Relaxed structures from a DFT study of the aqueous cleavage of the Si-O bond of SiF3-OSi(OH)2F (a cluster model of SiO2) by acid hydrolysis with H3O⁺; 3 further explicit waters

They can include metastable forms and fragments. Learned potentials proposed many of the starting structures.

The reactants' complex (4 F, 11 H, 7 O and 2 Si atoms, charge +1, singlet), relaxed in B3LYP-D4 in a continuum of water:
24
pbc="F F F"
O -2.034 -0.9 -0.677
Si -1.517 -1.108 0.834
O -0.254 -2.093 1.005
F -2.72 -1.764 1.662
O -1.226 0.324 1.556
Si -0.973 1.853 1.85
F -0.389 2.665 0.623
F -2.357 2.563 2.184
F -0.071 2.1 3.126
O 1.529 0.227 -1.26
O -0.806 1.068 -2.082
O 1.325 -2.379 -1.191
O 1.693 0.798 1.223
H -1.648 -0.179 -1.236
H 0.341 -2.258 0.232
H 2.417 1.409 1.438
H 1.48 -0.784 -1.304
H 0.648 0.59 -1.603
H -0.929 1.073 -3.045
H -1.024 1.967 -1.783
H 2.164 -2.86 -1.094
H 0.872 -2.789 -1.947
H 1.865 0.002 1.752
H 1.614 0.476 -0.264

The products' complex (4 F, 11 H, 7 O and 2 Si atoms, charge +1, singlet), relaxed in B3LYP-D4 in a continuum of water:
24
pbc="F F F"
O -1.302 0.097 1.35
Si -2.07 -0.279 -0.007
O -1.858 -1.795 -0.563
F -3.629 -0.029 0.258
O -1.566 0.738 -1.184
Si 0.81 2.864 0.539
F -0.601 3.497 0.884
F 1.368 2.189 1.86
F 1.804 4.052 0.208
O 1.92 -0.631 -0.487
O 0.743 1.84 -0.685
O 0.578 -2.254 -1.85
O 1.076 -1.025 1.946
H -0.143 1.474 -0.99
H -2.202 -2.566 -0.084
H -1.916 0.69 -2.088
H 1.66 -0.824 0.475
H 1.369 -1.294 -1.096
H -0.444 -0.332 1.604
H 1.047 -1.951 2.239
H 0.521 -2.019 -2.79
H -0.339 -2.184 -1.5
H 1.597 0.289 -0.669
H 1.576 -0.547 2.629

An intermediate (4 F, 11 H, 7 O and 2 Si atoms, charge +1, singlet), relaxed in B3LYP-D4 in a continuum of water:
24
pbc="F F F"
O -1.144 -2.278 -2.338
Si -0.928 -0.727 -1.944
O -2.196 -0.227 -1.047
F -0.841 0.151 -3.284
O 0.357 -0.403 -1.045
Si 1.964 -0.527 -0.769
F 2.32 -1.279 -2.205
F 2.512 -1.778 0.098
F 2.903 0.742 -1.123
O -1.671 0.841 1.307
O -0.11 -0.914 2.435
O 1.722 0.313 0.899
O 0.225 2.539 0.75
H -0.557 -2.727 -2.967
H -3.115 -0.369 -1.325
H -1.002 1.575 1.093
H -1.143 0.124 1.798
H -1.956 0.443 0.428
H -0.028 -0.883 3.403
H -0.297 -1.842 2.214
H 1.293 1.212 0.846
H 1.15 -0.203 1.533
H 0.17 2.949 -0.131
H 0.372 3.27 1.374

An intermediate (4 F, 11 H, 7 O and 2 Si atoms, charge +1, singlet), relaxed in B3LYP-D4 in a continuum of water:
24
pbc="F F F"
O -2.214 -2.479 -1.468
Si -1.774 -0.935 -1.246
O -0.517 -0.466 -2.183
F -3.056 -0.078 -1.678
O -1.383 -0.545 0.26
Si -0.553 -1.12 1.574
F -0.338 0.503 2.128
F -0.722 -2.733 1.082
F -1.378 -1.434 2.938
O -0.502 2.474 0.514
O 2.635 0.478 0.488
O 1.122 -1.25 1.527
O 1.051 1.536 -1.255
H -1.787 -3.148 -0.907
H -0.49 -0.682 -3.128
H -0.478 1.732 1.198
H -0.147 3.283 0.927
H 2.896 1.159 1.136
H 1.414 2.119 -1.942
H 2.07 0.929 -0.237
H 1.453 -2.127 1.271
H 2.026 -0.219 0.968
H 0.133 2.184 -0.256
H 0.538 0.818 -1.712

An intermediate (4 F, 11 H, 7 O and 2 Si atoms, charge +1, singlet), relaxed in B3LYP-D4 in a continuum of water:
24
pbc="F F F"
O 2.142 0.581 0.758
Si 0.784 0.894 1.548
O 0.828 2.286 2.352
F 0.476 -0.222 2.651
O -0.558 0.768 0.548
Si -1.008 1.86 -0.961
F 0.242 2.763 -0.466
F -1.357 2.867 -2.219
F -2.435 2.077 -0.244
O -0.227 -1.911 -1.174
O -0.759 0.516 -1.889
O -1.88 -1.419 0.856
O 2.252 -1.852 -0.434
H 2.252 -0.285 0.286
H 1.068 3.114 1.908
H -1.162 -0.044 0.71
H -0.813 -1.977 -0.367
H 0.748 -1.946 -0.872
H 2.508 -2.545 0.199
H -0.912 0.624 -2.842
H -2.822 -1.418 0.613
H -1.832 -1.814 1.743
H -0.398 -0.97 -1.521
H 2.864 -1.946 -1.184
